Relaxed structures: Cmcm NiB(110) on P4/nmm LaCuOS(102)

4 cells of NiB(110) on 1 of LaCuOS(102), with [1-10] along [010]; the film is strained by +0.9% and −2.0% in the plane and +0.7% along its normal. The learned potential PET-MAD placed the film on the substrate, for up to three pairs of terminations. DFT then relaxed up to 6 Å on each side of the interface, with the rest of the substrate held and the rest of the film rigid, and the same atoms of each slab alone.

The interface (32 B, 14 Cu, 14 La, 32 Ni, 14 O and 14 S atoms), relaxed in r2SCAN+rVV10:
120
Lattice="3.9645 0 0 0 11.5979 0 0 0 44.8" pbc="T T F"
O 0 1.165 7.293
Cu 0.004 7.125 7.873
S 0.002 9.42 7.892
La 3.963 3.402 7.976
La 1.979 0.236 8.078
S 1.986 5.981 8.151
O 1.982 2.492 8.759
Cu 1.983 8.502 8.876
O 0 3.828 10.221
Cu 0.002 9.699 10.239
S 0.006 0.429 10.74
La 3.962 6.136 10.817
La 1.981 2.91 11.117
S 1.986 8.666 11.213
Cu 1.984 11.006 11.641
O 1.982 5.188 11.666
Cu 0 0.756 13.109
O 0 6.555 13.109
S 0 3.095 13.634
La 0 8.835 13.69
La 1.982 5.631 13.975
S 1.982 11.371 14.031
Cu 1.982 2.112 14.556
O 1.982 7.911 14.556
Cu 0 3.467 16.003
O 0 9.266 16.003
S 0 5.806 16.528
La 0 11.545 16.584
S 1.982 2.483 16.924
La 1.982 8.342 16.868
Cu 1.982 4.822 17.449
O 1.982 10.621 17.449
O 0 0.378 18.896
Cu 0 6.177 18.896
S 0 8.516 19.421
La 0 2.657 19.477
S 1.982 5.194 19.817
La 1.982 11.052 19.761
O 1.982 1.733 20.343
Cu 1.982 7.532 20.343
O 3.959 3.122 21.749
Cu 0.003 8.903 21.783
La 0 5.427 22.279
S 0.012 11.174 22.384
La 1.97 2.181 22.663
S 1.99 7.96 22.732
O 1.98 4.55 23.104
Cu 2.003 10.372 23.321
O 0.018 5.95 24.623
S 3.912 2.599 24.933
La 0.04 8.15 25.291
La 1.992 4.907 25.361
S 1.977 10.694 25.662
O 2.037 7.255 26.074
Cu 3.881 11.367 26.826
Cu 3.908 2.541 27.077
Ni 1.921 9.9 27.827
Ni 1.897 6.98 27.949
Ni 1.917 1.149 27.983
Ni 1.916 4.01 28.119
B 3.886 4.061 28.544
B 3.851 6.979 28.535
B 3.882 9.855 28.517
B 3.878 1.114 28.581
B 0.858 5.531 28.792
B 0.86 8.43 28.793
B 0.905 11.28 28.908
B 0.9 2.571 28.969
Ni 2.903 5.538 29.698
Ni 2.872 8.445 29.682
Ni 2.878 11.271 29.741
Ni 2.899 2.565 29.783
Ni 0.906 1.135 30.545
Ni 0.908 4.064 30.544
Ni 0.913 6.97 30.496
Ni 0.906 9.843 30.521
B 2.858 1.141 31.316
B 2.857 4.062 31.293
B 2.858 6.965 31.268
B 2.851 9.842 31.295
B 3.808 5.519 31.644
B 3.806 8.4 31.644
B 3.805 2.606 31.682
B 3.797 11.287 31.676
Ni 1.788 5.514 32.427
Ni 1.784 8.396 32.434
Ni 1.78 11.293 32.447
Ni 1.784 2.6 32.451
Ni 3.785 1.158 33.244
Ni 3.785 4.058 33.244
Ni 3.785 6.957 33.244
Ni 3.785 9.857 33.244
B 1.761 1.145 34.006
B 1.761 4.045 34.006
B 1.761 6.944 34.006
B 1.761 9.843 34.006
B 2.722 2.599 34.382
B 2.722 5.498 34.382
B 2.722 8.398 34.382
B 2.722 11.297 34.382
Ni 0.718 2.6 35.12
Ni 0.718 5.499 35.12
Ni 0.718 8.399 35.12
Ni 0.718 11.298 35.12
Ni 2.664 1.151 35.921
Ni 2.664 4.051 35.921
Ni 2.664 6.95 35.921
Ni 2.664 9.85 35.921
B 0.755 1.151 36.832
B 0.755 4.051 36.832
B 0.755 6.95 36.832
B 0.755 9.85 36.832
B 1.722 2.602 37.129
B 1.722 5.502 37.129
B 1.722 8.401 37.129
B 1.722 11.301 37.129
Ni 3.679 2.603 37.581
Ni 3.679 5.503 37.581
Ni 3.679 8.402 37.581
Ni 3.679 11.302 37.581

The strained slab of Cmcm NiB(110) alone (32 B and 32 Ni atoms), relaxed in r2SCAN+rVV10:
64
Lattice="3.9645 0 0 0 11.5979 0 0 0 23.04" pbc="T T F"
Ni 1.863 1.146 6.759
Ni 1.863 4.046 6.759
Ni 1.863 6.945 6.759
Ni 1.862 9.845 6.759
B 3.822 1.146 7.209
B 3.822 4.046 7.209
B 3.822 6.944 7.21
B 3.822 9.845 7.21
B 0.785 2.596 7.419
B 0.787 5.495 7.423
B 0.784 8.395 7.418
B 0.787 11.294 7.422
Ni 2.892 2.596 8.389
Ni 2.892 5.495 8.39
Ni 2.892 8.395 8.389
Ni 2.892 11.294 8.39
Ni 0.882 1.146 9.233
Ni 0.882 4.046 9.233
Ni 0.882 6.945 9.233
Ni 0.881 9.845 9.233
B 2.832 1.146 9.961
B 2.832 4.046 9.961
B 2.832 6.945 9.961
B 2.832 9.844 9.961
B 3.785 2.596 10.329
B 3.785 5.496 10.329
B 3.785 8.395 10.329
B 3.785 11.295 10.329
Ni 1.77 2.594 11.126
Ni 1.77 5.494 11.126
Ni 1.77 8.393 11.126
Ni 1.77 11.292 11.126
Ni 3.771 1.151 11.917
Ni 3.771 4.05 11.917
Ni 3.771 6.95 11.917
Ni 3.771 9.849 11.917
B 1.746 1.138 12.679
B 1.746 4.037 12.679
B 1.746 6.937 12.679
B 1.746 9.836 12.679
B 2.707 2.592 13.055
B 2.707 5.491 13.055
B 2.707 8.391 13.055
B 2.707 11.29 13.055
Ni 0.703 2.593 13.793
Ni 0.703 5.492 13.793
Ni 0.703 8.392 13.793
Ni 0.703 11.291 13.793
Ni 2.649 1.144 14.593
Ni 2.649 4.043 14.593
Ni 2.649 6.943 14.593
Ni 2.649 9.842 14.593
B 0.741 1.144 15.505
B 0.741 4.044 15.505
B 0.741 6.943 15.505
B 0.741 9.843 15.505
B 1.708 2.595 15.802
B 1.708 5.495 15.802
B 1.708 8.394 15.802
B 1.708 11.294 15.802
Ni 3.664 2.596 16.254
Ni 3.664 5.496 16.254
Ni 3.664 8.395 16.254
Ni 3.664 11.295 16.254
